Relaxed structures: Mo0.75W0.25Se2 on PtS2

In the stack, the two sheets are strained by up to about 3% to share a cell.

The stack (Mo12Pt13S26Se32W4), relaxed in r2SCAN+rVV10:
87
Lattice="12.9749 0 0 6.4875 11.2366 0 0 0 23.2513" pbc="T T F"
S 7.487 0.289 7.038
S 3.992 1.154 7.037
S 13.474 2.017 7.039
S 9.98 2.881 7.037
S 6.488 3.746 7.036
S 2.994 4.609 7.038
S 12.475 5.473 7.038
S 8.981 6.339 7.038
S 5.49 7.202 7.036
S 14.972 8.067 7.037
S 11.477 8.932 7.037
S 7.985 9.796 7.038
S 17.467 10.66 7.038
Pt 0 0 8.249
Pt 9.483 0.865 8.248
Pt 5.989 1.73 8.245
Pt 2.496 2.593 8.249
Pt 11.977 3.457 8.249
Pt 8.483 4.323 8.246
Pt 4.991 5.185 8.246
Pt 14.473 6.049 8.246
Pt 10.977 6.914 8.245
Pt 7.484 7.779 8.248
Pt 16.968 8.643 8.247
Pt 13.474 9.508 8.244
Pt 9.98 10.373 8.247
S 12.971 7.489 9.447
S 15.475 10.08 9.449
S 11.979 10.954 9.448
S 1.996 0.579 9.456
S 11.48 1.439 9.458
S 7.988 2.308 9.455
S 4.494 3.171 9.457
S 13.969 4.032 9.455
S 10.474 4.897 9.455
S 6.984 5.762 9.458
S 16.469 6.622 9.454
S 9.478 8.359 9.451
S 5.989 9.219 9.457
Se 3.552 2.041 12.902
Se 6.793 2.042 12.904
Se 10.037 2.043 12.901
Se 13.286 2.043 12.9
Se 5.176 4.854 12.899
Se 8.421 4.851 12.898
Se 11.668 4.853 12.905
Se 14.911 4.856 12.902
Se 6.798 7.659 12.9
Se 10.046 7.656 12.908
Se 13.287 7.663 12.915
Se 16.53 7.667 12.906
Se 8.42 10.466 12.903
Se 11.661 10.466 12.911
Se 14.902 10.474 12.912
Se 18.149 10.472 12.9
Mo 0.306 0.168 14.587
Mo 3.556 0.167 14.59
Mo 6.791 0.168 14.593
Mo 10.045 0.169 14.589
Mo 1.932 2.984 14.587
W 5.174 2.979 14.588
Mo 8.418 2.984 14.588
W 11.663 2.978 14.587
Mo 3.551 5.788 14.589
Mo 6.802 5.786 14.587
Mo 10.038 5.784 14.59
Mo 13.291 5.785 14.592
Mo 5.177 8.604 14.588
W 8.42 8.595 14.589
Mo 11.663 8.601 14.595
W 14.908 8.599 14.594
Se 3.552 2.043 16.272
Se 6.797 2.044 16.273
Se 10.04 2.043 16.272
Se 13.285 2.043 16.271
Se 5.176 4.853 16.271
Se 8.419 4.852 16.274
Se 11.663 4.851 16.273
Se 14.908 4.852 16.274
Se 6.797 7.66 16.272
Se 10.041 7.66 16.274
Se 13.285 7.66 16.276
Se 16.53 7.661 16.274
Se 8.419 10.47 16.272
Se 11.662 10.471 16.277
Se 14.907 10.472 16.275
Se 18.151 10.471 16.274
